Relaxed crystal structures

Ti4As5 (P-6m2), relaxed in r2SCAN:
{"group": "P-6m2", "cell": {"a": 3.65, "c": 14.306}, "sites": [["As", "1a", 0, 0, 0], ["Ti", "2h", "1/3", "2/3", 0.1109], ["As", "2i", "2/3", "1/3", 0.2108], ["Ti", "2g", 0, 0, 0.313], ["As", "2h", "1/3", "2/3", 0.4161]]}

Ti4As5 (P-3m1), relaxed in r2SCAN:
{"group": "P-3m1", "cell": {"a": 3.644, "c": 14.451}, "sites": [["As", "1a", 0, 0, 0], ["Ti", "2d", "1/3", "2/3", 0.0989], ["As", "2d", "2/3", "1/3", 0.2081], ["Ti", "2d", "1/3", "2/3", 0.3188], ["As", "2c", 0, 0, 0.4157]]}

Sc2Ti8As11 (P-6m2), relaxed in r2SCAN:
{"group": "P-6m2", "cell": {"a": 3.69, "c": 32.649}, "sites": [["As", "1a", 0, 0, 0], ["Ti", "2h", "1/3", "2/3", 0.0483], ["As", "2i", "2/3", "1/3", 0.0911], ["Ti", "2g", 0, 0, 0.134], ["As", "2h", "1/3", "2/3", 0.1821], ["Ti", "2g", 0, 0, 0.2299], ["As", "2i", "2/3", "1/3", 0.2737], ["Sc", "2h", "1/3", "2/3", 0.324], ["As", "2g", 0, 0, 0.3742], ["Ti", "2i", "2/3", "1/3", 0.4187], ["As", "2h", "1/3", "2/3", 0.4633]]}

ScTi10As12 (P3m1), relaxed in r2SCAN:
{"group": "P3m1", "cell": {"a": 3.663, "c": 35.682}, "sites": [["As", "1a", 0, 0, 0], ["Ti", "1b", "1/3", "2/3", 0.041], ["As", "1c", "2/3", "1/3", 0.0823], ["Sc", "1a", 0, 0, 0.1285], ["As", "1b", "1/3", "2/3", 0.1748], ["Ti", "1c", "2/3", "1/3", 0.2153], ["As", "1a", 0, 0, 0.2593], ["Ti", "1c", "2/3", "1/3", 0.3035], ["As", "1b", "1/3", "2/3", 0.3431], ["Ti", "1a", 0, 0, 0.3826], ["As", "1c", "2/3", "1/3", 0.4271], ["Ti", "1a", 0, 0, 0.4714], ["As", "1b", "1/3", "2/3", 0.5112], ["Ti", "1c", "2/3", "1/3", 0.5508], ["As", "1a", 0, 0, 0.595], ["Ti", "1c", "2/3", "1/3", 0.6378], ["As", "1b", "1/3", "2/3", 0.6806], ["Ti", "1c", "2/3", "1/3", 0.7245], ["As", "1a", 0, 0, 0.7645], ["Ti", "1b", "1/3", "2/3", 0.8046], ["As", "1c", "2/3", "1/3", 0.8484], ["Ti", "1b", "1/3", "2/3", 0.8923], ["As", "1a", 0, 0, 0.9322]]}

TiGeAs (P4/nmm), relaxed in r2SCAN:
{"group": "P4/nmm", "origin": 2, "cell": {"a": 3.544, "c": 7.918}, "sites": [["Ge", "2a", 0.75, 0.25, 0], ["Ti", "2c", 0.25, 0.25, 0.2672], ["As", "2c", 0.25, 0.25, 0.6154]]}

ScTi10As12 (P31m), relaxed in r2SCAN:
{"group": "P31m", "cell": {"a": 6.331, "c": 12.066}, "sites": [["Sc", "1a", 0, 0, 0.372], ["Ti", "2b", "1/3", "2/3", 0.1137], ["Ti", "2b", "1/3", "2/3", 0.3746], ["Ti", "3c", 0.3302, 0, 0.6207], ["Ti", "3c", 0.3339, 0, 0.8796], ["As", "3c", 0.6789, 0, 0.0017], ["As", "3c", 0.3419, 0, 0.2434], ["As", "3c", 0.6612, 0, 0.5003], ["As", "1a", 0, 0, 0.7514], ["As", "2b", "1/3", "2/3", 0.7495]]}

ScTi10As12 (R3m), relaxed in r2SCAN:
{"group": "R3m", "cell": {"a": 3.661, "c": 107.257}, "sites": [["As", "3a", 0, 0, 0], ["Ti", "3a", 0, 0, 0.3465], ["As", "3a", 0, 0, 0.6946], ["Ti", "3a", 0, 0, 0.3759], ["As", "3a", 0, 0, 0.0558], ["Ti", "3a", 0, 0, 0.7357], ["As", "3a", 0, 0, 0.4171], ["Ti", "3a", 0, 0, 0.765], ["As", "3a", 0, 0, 0.1118], ["Sc", "3a", 0, 0, 0.4606], ["As", "3a", 0, 0, 0.8093], ["Ti", "3a", 0, 0, 0.1561], ["As", "3a", 0, 0, 0.5041], ["Ti", "3a", 0, 0, 0.1855], ["As", "3a", 0, 0, 0.8653], ["Ti", "3a", 0, 0, 0.5451], ["As", "3a", 0, 0, 0.2266], ["Ti", "3a", 0, 0, 0.5746], ["As", "3a", 0, 0, 0.9212], ["Ti", "3a", 0, 0, 0.2677], ["As", "3a", 0, 0, 0.6158], ["Ti", "3a", 0, 0, 0.2972], ["As", "3a", 0, 0, 0.977]]}
